Relaxed structures from a DFT study of these cases:
- an O vacancy with added F near the interface of SiO2 on the polar faces of 4H-SiC
- an O vacancy near the interface of SiO2 on the polar faces of 4H-SiC

They can include metastable forms and reference structures, such as a clean host or a free molecule. Learned potentials proposed many of the starting structures, and made any amorphous part.

A periodic cell (C91FH8O62Si120, charge -1), relaxed in r2SCAN:
282
Lattice="11.0972 0 0 -0.4268 11.089 0 -0.8096 0.6209 25.9901" pbc="T T T"
C 4.051 4.632 0.491
C 4.928 1.63 0.638
C 3.159 7.627 0.613
C 7.951 1.042 0.731
C 0.963 5.301 0.721
C 6.146 6.863 0.691
C 8.262 9.033 0.685
C 10.842 0.116 0.752
C 1.877 2.383 0.754
C 10.004 3.051 0.776
C 7.024 3.891 0.77
C 9.176 6.07 0.803
C 0.174 8.292 0.794
C 5.297 9.817 0.772
C 2.309 10.562 0.75
Si 3.619 2.896 1.227
Si 2.746 5.853 1.163
Si 6.588 2.176 1.345
Si 5.728 5.13 1.287
Si 7.844 7.325 1.34
Si 4.867 8.087 1.324
Si 1.887 8.821 1.336
Si 7.024 10.323 1.268
Si 1.451 0.663 1.375
Si 0.597 3.579 1.379
Si 8.73 4.32 1.383
Si -0.233 6.588 1.428
Si 9.972 9.503 1.367
Si 4.026 11.043 1.357
Si 9.625 1.367 1.49
C 2.746 5.847 3.118
C 6.588 2.155 3.231
C 3.616 2.901 3.156
C 5.722 5.115 3.188
C 7.869 7.324 3.224
C 4.872 8.077 3.209
C 1.9 8.81 3.225
C 9.993 9.526 3.25
C 7.028 10.316 3.187
C 4.029 11.039 3.236
C 1.462 0.672 3.254
C 9.596 1.392 3.324
C 0.613 3.612 3.257
C 8.73 4.361 3.255
C -0.226 6.576 3.281
Si 5.305 3.391 3.843
Si 2.336 4.13 3.819
Si 4.444 6.346 3.823
Si 1.492 7.077 3.849
Si 6.586 8.576 3.836
Si 6.165 0.434 3.863
Si 3.18 1.182 3.857
Si 0.204 1.899 3.921
Si 8.293 2.638 3.89
Si 10.44 4.849 3.89
Si 7.433 5.6 3.852
Si 9.576 7.81 3.885
Si 3.601 9.311 3.866
Si 0.613 10.03 3.879
Si 8.72 10.755 3.899
C 5.311 3.388 5.742
C 2.341 4.132 5.73
C 7.44 5.605 5.742
C 4.453 6.352 5.726
C 1.492 7.082 5.743
C 6.587 8.574 5.735
C 6.167 0.425 5.754
C 3.182 1.18 5.759
C 0.197 1.903 5.793
C 8.294 2.639 5.768
C 10.44 4.857 5.766
C 9.582 7.816 5.766
C 3.605 9.312 5.759
C 0.618 10.037 5.772
C 8.72 10.762 5.778
Si 1.48 0.675 6.411
Si 9.575 1.403 6.395
Si 6.584 2.146 6.387
Si 3.612 2.9 6.393
Si 0.637 3.636 6.385
Si 8.725 4.37 6.378
Si 5.729 5.12 6.368
Si 2.762 5.853 6.386
Si -0.218 6.588 6.375
Si 7.862 7.338 6.369
Si 4.883 8.077 6.381
Si 1.906 8.807 6.397
Si 10.007 9.54 6.407
Si 7.011 10.287 6.407
Si 4.035 11.034 6.402
C 5.729 5.124 8.247
C -0.212 6.596 8.246
C 7.862 7.348 8.241
C 1.481 0.681 8.297
C 9.574 1.403 8.264
C 6.583 2.139 8.267
C 3.616 2.898 8.288
C 0.644 3.639 8.258
C 8.73 4.37 8.25
C 2.761 5.855 8.279
C 4.888 8.079 8.274
C 1.909 8.812 8.282
C 10.009 9.548 8.288
C 7.012 10.294 8.297
C 4.037 11.034 8.297
Si 9.162 6.129 8.835
Si 7.872 0.929 8.941
Si 1.912 2.414 8.934
Si 10.039 3.119 8.861
Si 6.992 3.869 8.855
Si 4.035 4.622 8.928
Si 1.055 5.359 8.915
Si 6.165 6.846 8.904
Si 3.189 7.581 8.932
Si 0.202 8.317 8.914
Si 8.293 9.063 8.926
Si 2.337 10.537 8.939
Si -0.663 11.28 8.921
Si 4.887 1.666 8.96
Si 5.309 9.799 8.953
C 10.052 3.109 10.718
C 6.987 3.859 10.704
C 9.164 6.136 10.676
C 1.912 2.426 10.835
C 4.042 4.627 10.83
C 1.055 5.356 10.814
C 6.17 6.847 10.793
C 3.195 7.584 10.83
C 0.202 8.316 10.795
C 8.29 9.069 10.82
C 2.338 10.545 10.825
C -0.665 11.293 10.806
C 7.878 0.936 10.854
C 4.888 1.671 10.882
C 5.309 9.803 10.859
Si 8.733 4.372 11.117
Si 1.477 0.691 11.427
Si 5.776 5.111 11.408
Si -0.25 6.579 11.397
Si 7.885 7.317 11.409
Si 10.017 9.56 11.409
Si 9.589 1.441 11.476
Si 6.608 2.173 11.502
Si 3.607 2.919 11.514
Si 0.606 3.638 11.464
Si 2.764 5.862 11.466
Si 4.9 8.072 11.501
Si 1.909 8.82 11.463
Si 7.009 10.301 11.509
Si 4.033 11.029 11.54
C 8.745 4.356 12.838
C 1.474 0.699 13.278
C 5.821 5.1 13.287
C -0.268 6.548 13.277
C 7.919 7.289 13.297
C 1.91 8.822 13.322
C 10.026 9.578 13.267
C 6.631 2.197 13.44
C 0.567 3.642 13.41
C 2.78 5.87 13.363
C 4.932 8.042 13.412
C 7.016 10.303 13.411
C 4.022 11.042 13.441
C 9.587 1.47 13.452
C 3.585 2.944 13.471
Si 7.648 5.463 13.812
Si 9.626 7.826 13.837
Si 8.361 2.905 13.909
Si 10.207 4.822 13.852
Si 4.544 6.314 13.927
Si 1.434 7.102 13.917
Si 0.639 10.049 13.893
Si 3.161 1.167 13.969
Si 0.228 1.892 14.005
Si 5.356 3.435 13.976
Si 2.251 4.208 14.04
Si 6.667 8.531 14.023
Si 8.739 10.787 13.954
Si 6.16 0.459 14.203
Si 3.662 9.249 14.225
C 8.741 4.443 15.159
H 1.191 7.014 15.35
F 4.932 9.719 15.338
O 9.655 7.953 15.47
O 0.632 10.243 15.54
O 2.95 1.035 15.606
O 5.511 3.649 15.61
O 4.727 6.166 15.566
O 7.119 8.471 15.633
O 2.925 8.664 15.642
O 8.777 10.52 15.586
O 0.435 1.692 15.672
O 2.002 4.435 15.664
Si 8.592 8.992 16.134
Si 1.522 0.555 16.228
H 8.726 4.492 16.244
Si 5.155 4.933 16.529
Si 6.224 0.755 16.768
O 7.491 1.737 17.129
H 10.412 1.742 17.073
Si 2.363 5.041 17.126
O 2.329 6.641 17.247
Si 2.941 8.142 17.155
O 3.87 4.539 17.433
O 4.935 1.473 17.54
O 6.252 5.333 17.644
O 6.036 10.412 17.581
O 4.46 8.171 17.71
O 8.893 8.957 17.699
O 1.23 11.48 17.829
O 10.017 1.53 17.932
O 1.992 9.02 18.139
Si 8.566 2.112 18.279
O 1.462 4.413 18.315
O 8.657 3.741 18.431
Si 5.571 9.096 18.42
O 8.942 6.456 18.649
O 6.786 8.101 18.844
Si 8.397 7.974 18.875
Si 1.452 10.302 18.948
Si 4.626 2.17 18.976
O 3.064 2.542 19.234
Si 5.9 5.007 19.229
O 5.557 3.433 19.301
Si 8.706 5.035 19.406
Si 1.912 3.585 19.641
O 8.119 1.421 19.685
O 0.036 10.048 19.678
H 4.841 5.855 19.77
O 4.924 9.579 19.82
O 5.04 1.115 20.119
O 7.252 5.202 20.109
O 2.527 10.644 20.138
O 0.584 2.855 20.224
O 9.011 8.543 20.253
O 9.855 4.79 20.515
Si 4.105 10.746 20.545
Si 10.04 9.664 20.798
O 2.424 4.586 20.853
Si 8.619 1.149 21.194
Si -0.506 3.532 21.231
O 9.172 10.945 21.281
O 9.492 2.442 21.661
O 1.054 6.667 21.735
Si 1.636 5.2 22.139
O -0.271 8.995 22.055
O 4.538 10.657 22.112
O 7.313 0.959 22.155
O 0.379 4.186 22.451
Si 0.193 7.614 22.729
Si 5.601 11.507 23.002
O 9.97 6.768 23.186
O 2.514 5.45 23.485
O 5.176 1.52 23.798
O 1.148 7.911 24.015
O 8.814 4.462 24.097
O 4.152 3.694 24.229
O 6.152 10.637 24.24
O 9.748 2.036 24.302
O 5.057 5.998 24.294
O 3.93 8.198 24.259
O 6.672 8.238 24.279
O 2.373 10.125 24.324
O 8.699 10.38 24.326
O -0.012 11.245 24.324
O 2.602 1.601 24.37
Si 9.587 5.871 24.465
Si 3.669 5.162 24.59
Si 4.073 2.193 24.74
Si 5.307 7.515 24.813
Si 2.431 8.567 24.751
Si 7.301 9.675 24.817
Si 1.487 11.328 24.898
Si 9.62 11.632 24.876
Si 8.783 3.122 25.039
O 7.427 2.143 25.319
O -0.096 5.66 25.28
O 8.555 6.771 25.345
H 0.985 3.016 25.649
H 6.245 4.498 25.666
H -0.654 8.865 25.688
H 4.459 10.454 25.669

A periodic cell (C91FH8O62Si120, charge -1), relaxed in r2SCAN:
282
Lattice="11.0972 0 0 -0.4268 11.089 0 -0.8096 0.6209 25.9901" pbc="T T T"
C 4.046 4.631 0.493
C 4.921 1.632 0.647
C 3.156 7.625 0.616
C 7.947 1.04 0.736
C 0.959 5.298 0.723
C 6.142 6.861 0.693
C 8.257 9.034 0.681
C 10.838 0.117 0.752
C 1.874 2.382 0.757
C 10.001 3.05 0.778
C 7.021 3.89 0.773
C 9.173 6.069 0.804
C 0.17 8.291 0.795
C 5.293 9.817 0.772
C 2.305 10.561 0.753
Si 3.615 2.897 1.23
Si 2.742 5.852 1.163
Si 6.584 2.176 1.347
Si 5.723 5.129 1.285
Si 7.84 7.325 1.337
Si 4.864 8.086 1.323
Si 1.884 8.819 1.336
Si 7.021 10.322 1.267
Si 1.447 0.662 1.374
Si 0.593 3.578 1.381
Si 8.727 4.319 1.383
Si -0.237 6.586 1.428
Si 9.968 9.503 1.362
Si 4.022 11.043 1.358
Si 9.622 1.366 1.491
C 2.743 5.846 3.122
C 6.586 2.154 3.235
C 3.612 2.901 3.161
C 5.72 5.114 3.19
C 7.868 7.323 3.224
C 4.869 8.076 3.211
C 1.897 8.808 3.227
C 9.99 9.525 3.249
C 7.025 10.315 3.188
C 4.027 11.038 3.239
C 1.46 0.671 3.256
C 9.594 1.391 3.328
C 0.611 3.611 3.261
C 8.728 4.36 3.258
C -0.228 6.575 3.283
Si 5.302 3.39 3.844
Si 2.334 4.128 3.821
Si 4.442 6.345 3.822
Si 1.49 7.076 3.849
Si 6.584 8.575 3.834
Si 6.163 0.433 3.862
Si 3.177 1.181 3.857
Si 0.203 1.898 3.922
Si 8.291 2.636 3.891
Si 10.438 4.847 3.89
Si 7.431 5.599 3.851
Si 9.574 7.809 3.883
Si 3.599 9.31 3.865
Si 0.61 10.029 3.878
Si 8.718 10.755 3.898
C 5.31 3.386 5.746
C 2.34 4.13 5.735
C 7.439 5.603 5.744
C 4.452 6.35 5.729
C 1.491 7.08 5.746
C 6.587 8.573 5.736
C 6.166 0.424 5.756
C 3.181 1.179 5.761
C 0.197 1.902 5.797
C 8.293 2.638 5.772
C 10.439 4.855 5.769
C 9.581 7.814 5.767
C 3.604 9.311 5.76
C 0.617 10.036 5.774
C 8.719 10.762 5.78
Si 1.479 0.674 6.412
Si 9.574 1.402 6.397
Si 6.582 2.144 6.389
Si 3.611 2.898 6.396
Si 0.637 3.635 6.388
Si 8.724 4.368 6.38
Si 5.728 5.117 6.368
Si 2.76 5.851 6.386
Si -0.219 6.585 6.375
Si 7.863 7.336 6.368
Si 4.882 8.076 6.378
Si 1.905 8.806 6.395
Si 10.006 9.539 6.405
Si 7.012 10.286 6.405
Si 4.035 11.034 6.4
C -0.212 6.592 8.248
C 7.864 7.346 8.242
C 1.482 0.681 8.301
C 9.575 1.402 8.269
C 6.582 2.136 8.273
C 3.616 2.895 8.295
C 0.645 3.638 8.264
C 8.73 4.367 8.255
C 5.729 5.12 8.25
C 2.761 5.852 8.281
C 4.889 8.079 8.272
C 1.908 8.811 8.285
C 10.009 9.548 8.287
C 7.014 10.293 8.297
C 4.037 11.034 8.297
Si 9.163 6.125 8.837
Si 7.873 0.93 8.943
Si 1.912 2.414 8.94
Si 10.041 3.118 8.867
Si 6.993 3.866 8.859
Si 4.035 4.62 8.931
Si 1.055 5.357 8.921
Si 6.167 6.843 8.898
Si 3.191 7.577 8.925
Si 0.197 8.313 8.908
Si 8.294 9.061 8.923
Si 5.31 9.801 8.945
Si 2.339 10.538 8.937
Si -0.662 11.279 8.924
Si 4.886 1.662 8.967
C 10.056 3.108 10.726
C 6.988 3.853 10.71
C 9.165 6.131 10.682
C 1.914 2.426 10.843
C 4.042 4.624 10.834
C 1.057 5.356 10.826
C 6.172 6.843 10.787
C 3.199 7.583 10.823
C 0.194 8.31 10.789
C 8.293 9.067 10.82
C 2.343 10.544 10.827
C -0.662 11.291 10.812
C 7.881 0.938 10.858
C 4.887 1.665 10.903
C 5.315 9.805 10.851
Si 8.735 4.366 11.125
Si 1.481 0.692 11.431
Si 5.776 5.107 11.406
Si -0.252 6.575 11.407
Si 7.886 7.313 11.403
Si 1.899 8.813 11.423
Si 10.018 9.558 11.412
Si 9.593 1.441 11.483
Si 6.61 2.17 11.513
Si 3.606 2.919 11.53
Si 0.61 3.637 11.481
Si 2.77 5.862 11.473
Si 4.911 8.075 11.476
Si 7.015 10.304 11.498
Si 4.04 11.017 11.547
C 8.745 4.349 12.847
C 1.485 0.697 13.281
C 5.822 5.102 13.275
C -0.275 6.547 13.295
C 7.912 7.284 13.29
C 1.878 8.81 13.275
C 10.027 9.575 13.275
C 0.574 3.642 13.434
C 2.792 5.883 13.371
C 4.939 8.075 13.393
C 7.023 10.303 13.398
C 9.592 1.469 13.456
C 6.627 2.194 13.464
C 3.589 2.944 13.485
C 4.034 10.999 13.496
Si 7.643 5.456 13.815
Si 8.365 2.902 13.928
Si 10.205 4.815 13.87
Si 4.564 6.333 13.934
Si 1.428 7.097 13.92
Si 9.611 7.826 13.851
Si 0.637 10.056 13.891
Si 3.161 1.172 14.005
Si 0.234 1.885 14.025
Si 5.351 3.448 13.997
Si 6.677 8.534 13.987
Si 3.551 9.202 14.049
Si 8.744 10.789 13.96
Si 2.255 4.226 14.077
Si 6.18 0.456 14.204
C 8.735 4.444 15.169
H 1.231 7.164 15.358
O 4.853 6.221 15.543
O 9.568 7.947 15.478
O 0.71 10.208 15.53
O 2.935 1.089 15.629
O 5.509 3.683 15.619
O 7.03 8.543 15.612
O 3.291 8.752 15.573
O 8.767 10.521 15.588
O 0.42 1.64 15.678
O 2.007 4.523 15.679
Si 8.526 9.006 16.15
Si 1.538 0.531 16.262
H 8.717 4.494 16.254
Si 5.192 4.989 16.538
Si 6.227 0.68 16.814
O 2.454 6.841 17.043
O 7.523 1.66 17.084
H 10.425 1.7 17.109
Si 2.408 5.263 17.101
Si 3.037 8.458 17.21
O 3.885 4.659 17.416
F 3.467 10.162 17.441
O 4.997 1.512 17.526
O 6.094 10.33 17.561
O 6.298 5.337 17.654
O 8.851 8.951 17.704
O 1.16 11.438 17.849
O 4.499 8.041 17.858
O 10.015 1.506 17.964
O 1.718 8.831 18.186
Si 8.553 2.081 18.269
O 1.508 4.65 18.316
O 8.634 3.712 18.416
Si 5.579 9.06 18.48
O 8.939 6.428 18.619
Si 4.595 2.201 18.94
Si 8.411 7.945 18.891
O 6.809 8.079 18.916
Si 1.412 10.226 18.945
O 3.033 2.625 19.097
Si 5.897 5.023 19.234
O 5.53 3.454 19.299
Si 8.693 5.015 19.388
Si 1.928 3.697 19.566
O 8.079 1.402 19.674
O 0.001 10.127 19.741
H 4.851 5.885 19.771
O 5.02 9.639 19.878
O 4.926 1.148 20.106
O 0.597 2.942 20.116
O 7.253 5.188 20.114
O 2.516 10.538 20.128
O 9.068 8.484 20.257
O 9.832 4.784 20.505
Si 4.076 10.751 20.532
O 2.459 4.606 20.846
Si 10.024 9.657 20.824
Si 8.599 1.137 21.18
Si -0.488 3.529 21.175
O 9.081 10.888 21.303
O 9.544 2.398 21.603
O 1.05 6.667 21.737
Si 1.643 5.199 22.12
O -0.285 9.001 22.093
O 4.497 10.71 22.112
O 7.291 1.009 22.155
O 0.394 4.168 22.409
Si 0.189 7.611 22.732
Si 5.587 11.524 22.992
O 9.969 6.756 23.188
O 2.504 5.445 23.483
O 5.188 1.524 23.837
O 1.144 7.897 24.025
O 8.805 4.459 24.102
O 4.143 3.693 24.236
O 6.15 10.627 24.211
O 9.742 2.035 24.295
O 5.05 5.995 24.298
O 3.927 8.197 24.263
O 6.671 8.229 24.285
O 2.366 10.12 24.328
O 8.698 10.377 24.331
O -0.015 11.246 24.328
O 2.599 1.599 24.376
Si 9.585 5.865 24.465
Si 3.658 5.162 24.586
Si 4.067 2.194 24.749
Si 5.303 7.512 24.813
Si 2.425 8.562 24.75
Si 7.294 9.675 24.806
Si 1.484 11.325 24.898
Si 9.615 11.633 24.872
Si 8.779 3.118 25.038
O 7.429 2.135 25.326
O -0.101 5.647 25.285
O 8.558 6.769 25.348
H 0.984 3.016 25.652
H 6.24 4.495 25.668
H -0.656 8.863 25.689
H 4.457 10.454 25.668

A periodic cell (C91FH8O62Si120, charge +1), relaxed in HSE06:
282
Lattice="11.0972 0 0 -0.4268 11.089 0 -0.8096 0.6209 25.9901" pbc="T T T"
C 4.054 4.627 0.524
C 3.163 7.619 0.648
C 4.931 1.627 0.668
C 0.964 5.294 0.743
C 6.15 6.857 0.723
C 8.268 9.025 0.722
C 10.846 0.108 0.789
C 7.959 1.041 0.753
C 1.883 2.375 0.783
C 10.009 3.045 0.813
C 7.028 3.884 0.8
C 9.179 6.062 0.827
C 0.178 8.284 0.826
C 5.301 9.811 0.802
C 2.313 10.555 0.782
Si 2.746 5.845 1.189
Si 3.623 2.891 1.253
Si 5.731 5.123 1.312
Si 7.029 10.321 1.291
Si 1.455 0.656 1.402
Si 6.593 2.17 1.371
Si 0.603 3.573 1.406
Si 8.732 4.313 1.411
Si 7.848 7.315 1.368
Si 4.871 8.08 1.351
Si 1.89 8.813 1.363
Si 9.977 9.494 1.397
Si 4.03 11.037 1.381
Si 9.629 1.359 1.519
Si -0.231 6.578 1.456
C 2.746 5.836 3.142
C 3.617 2.891 3.18
C 5.723 5.105 3.213
C 4.873 8.066 3.235
C 7.03 10.306 3.21
C 1.465 0.661 3.281
C 6.59 2.145 3.256
C 0.615 3.602 3.283
C 8.731 4.35 3.283
C -0.226 6.565 3.309
C 7.871 7.313 3.251
C 1.901 8.799 3.251
C 9.995 9.515 3.278
C 4.031 11.029 3.26
C 9.598 1.381 3.353
Si 2.338 4.119 3.834
Si 4.444 6.334 3.836
Si 6.587 8.565 3.848
Si 6.167 0.422 3.875
Si 3.181 1.172 3.87
Si 0.207 1.889 3.936
Si 8.294 2.626 3.905
Si 5.306 3.381 3.856
Si 10.441 4.837 3.906
Si 7.433 5.588 3.867
Si 1.494 7.065 3.864
Si 9.577 7.797 3.902
Si 3.602 9.3 3.878
Si 0.614 10.019 3.894
Si 8.722 10.743 3.913
C 2.341 4.118 5.747
C 4.45 6.336 5.741
C 6.586 8.559 5.749
C 6.166 0.409 5.769
C 3.181 1.166 5.774
C 0.198 1.89 5.811
C 8.293 2.625 5.786
C 5.309 3.374 5.758
C 10.44 4.842 5.786
C 7.438 5.589 5.76
C 1.491 7.066 5.761
C 9.581 7.8 5.785
C 3.604 9.297 5.774
C 0.618 10.022 5.79
C 8.72 10.747 5.795
Si 1.479 0.661 6.412
Si 9.576 1.388 6.394
Si 6.582 2.131 6.385
Si 3.61 2.886 6.394
Si 0.638 3.622 6.389
Si 8.724 4.354 6.381
Si 5.726 5.104 6.368
Si 2.76 5.837 6.39
Si -0.219 6.572 6.379
Si 7.861 7.321 6.37
Si 4.881 8.06 6.378
Si 1.904 8.791 6.398
Si 10.007 9.524 6.408
Si 7.012 10.27 6.403
Si 4.033 11.019 6.397
C 7.859 7.327 8.249
C 1.477 0.664 8.305
C 9.575 1.385 8.269
C 6.578 2.12 8.272
C 3.611 2.879 8.297
C 0.643 3.622 8.269
C 8.728 4.351 8.263
C 5.723 5.106 8.255
C 2.757 5.835 8.291
C -0.214 6.576 8.258
C 4.884 8.057 8.277
C 1.905 8.791 8.292
C 10.009 9.529 8.295
C 7.012 10.273 8.3
C 4.032 11.015 8.299
Si 6.989 3.853 8.84
Si 9.161 6.11 8.831
Si 7.873 0.912 8.917
Si 4.879 1.646 8.941
Si 1.907 2.395 8.93
Si 10.039 3.1 8.854
Si 4.031 4.603 8.923
Si 1.05 5.34 8.917
Si 6.161 6.825 8.894
Si 3.186 7.559 8.922
Si 0.196 8.294 8.908
Si 8.295 9.039 8.907
Si 5.305 9.776 8.924
Si 2.329 10.516 8.921
Si -0.666 11.26 8.914
C 10.05 3.087 10.718
C 6.981 3.844 10.696
C 9.16 6.115 10.682
C 7.877 0.917 10.836
C 1.905 2.403 10.839
C 4.035 4.603 10.833
C 1.049 5.336 10.828
C 6.163 6.823 10.795
C 3.19 7.561 10.831
C 0.192 8.289 10.802
C 8.295 9.037 10.809
C 5.307 9.776 10.836
C 2.325 10.517 10.817
C -0.67 11.268 10.809
C 4.878 1.644 10.88
Si 8.733 4.349 11.096
Si 1.469 0.671 11.413
Si 6.605 2.163 11.437
Si 5.766 5.087 11.393
Si -0.26 6.555 11.402
Si 7.879 7.289 11.393
Si 1.895 8.79 11.425
Si 10.014 9.536 11.401
Si 7.022 10.27 11.425
Si 9.59 1.421 11.456
Si 3.595 2.898 11.503
Si 0.601 3.616 11.46
Si 2.76 5.836 11.458
Si 4.896 8.048 11.467
Si 4.017 10.99 11.469
C 8.736 4.331 12.822
C 1.476 0.669 13.274
C 5.816 5.071 13.277
C -0.289 6.525 13.306
C 7.897 7.26 13.292
C 1.877 8.789 13.303
C 10.014 9.551 13.275
C 7.022 10.268 13.341
C 9.584 1.446 13.44
C 6.62 2.173 13.405
C 0.559 3.619 13.415
C 2.78 5.851 13.365
C 4.915 8.043 13.414
C 4.021 10.972 13.432
C 3.577 2.916 13.47
Si 6.175 0.423 13.809
Si 10.193 4.787 13.85
Si 7.636 5.426 13.8
Si 8.371 2.879 13.884
Si 4.548 6.283 13.928
Si 1.416 7.062 13.902
Si 9.593 7.806 13.854
Si 0.617 10.038 13.893
Si 8.742 10.772 13.938
Si 3.149 1.15 13.971
Si 0.228 1.869 14.001
Si 5.334 3.416 13.97
Si 2.237 4.192 14.047
Si 6.656 8.501 13.967
Si 3.549 9.188 14.047
C 8.72 4.399 15.141
H 1.257 7.138 15.349
O 9.528 7.94 15.485
O 0.667 10.206 15.537
F 6.043 0.48 15.648
O 2.963 1.008 15.603
O 5.503 3.607 15.603
O 4.785 6.143 15.557
O 6.977 8.569 15.597
O 8.712 10.512 15.569
O 0.439 1.653 15.661
O 1.978 4.473 15.662
O 3.333 8.936 15.669
Si 8.479 8.996 16.133
Si 1.531 0.532 16.229
H 8.705 4.44 16.226
Si 5.167 4.898 16.529
H 10.427 1.795 17.086
Si 2.379 5.12 17.1
O 2.425 6.735 17.089
Si 3.053 8.228 17.122
Si 6.222 0.769 17.307
O 7.471 1.744 17.322
O 3.859 4.552 17.408
O 6.25 5.258 17.664
O 8.728 8.948 17.7
O 4.875 1.489 17.762
O 4.509 8.158 17.811
O 6.018 10.371 17.829
O 1.227 11.482 17.827
O 10.031 1.556 17.934
O 2.065 9.084 18.07
O 1.483 4.582 18.33
Si 8.636 2.16 18.401
O 8.697 3.776 18.518
O 8.932 6.475 18.71
Si 5.547 9.029 18.66
Si 8.382 7.982 18.945
Si 1.461 10.305 18.948
O 6.767 8.062 19.047
Si 4.508 2.237 19.185
O 2.951 2.602 19.289
Si 5.856 5.043 19.262
O 5.452 3.49 19.44
Si 8.679 5.075 19.498
Si 1.847 3.716 19.665
H 4.807 5.944 19.725
O 0.05 10.012 19.66
O 8.173 1.436 19.768
O 4.857 9.566 19.991
O 7.202 5.228 20.136
O 0.495 3.009 20.194
O 2.497 10.643 20.167
O 4.941 1.15 20.279
O 9.033 8.591 20.271
O 9.766 4.853 20.657
Si 4.037 10.757 20.691
Si 10.081 9.681 20.831
O 2.413 4.654 20.882
Si 8.66 1.153 21.288
Si -0.536 3.599 21.311
O 9.238 10.973 21.314
O 9.511 2.461 21.732
O 1.044 6.69 21.776
O -0.246 9.004 22.079
O 7.327 0.925 22.192
Si 1.643 5.241 22.194
O 4.506 10.677 22.231
O 0.4 4.21 22.498
Si 0.19 7.628 22.782
Si 5.616 11.523 23.08
O 9.967 6.786 23.235
O 2.528 5.485 23.521
O 5.216 1.566 23.846
O 8.83 4.455 24.136
O 1.144 7.916 24.06
O 9.748 2.025 24.343
O 4.116 3.695 24.25
O 5.068 5.991 24.334
O 3.929 8.183 24.296
O 6.669 8.244 24.312
O 6.166 10.648 24.303
O 2.624 1.578 24.392
O 2.375 10.113 24.36
O 8.707 10.373 24.366
O -0.005 11.248 24.361
Si 9.585 5.871 24.506
Si 3.675 5.168 24.629
Si 4.075 2.2 24.774
Si 5.311 7.511 24.847
Si 2.435 8.56 24.79
Si 7.311 9.669 24.859
Si 1.494 11.319 24.931
Si 9.627 11.625 24.918
Si 8.792 3.116 25.08
O -0.103 5.665 25.322
O 7.442 2.138 25.368
O 8.546 6.756 25.385
H 0.991 3.004 25.679
H 6.249 4.493 25.696
H -0.651 8.859 25.722
H 4.461 10.442 25.7
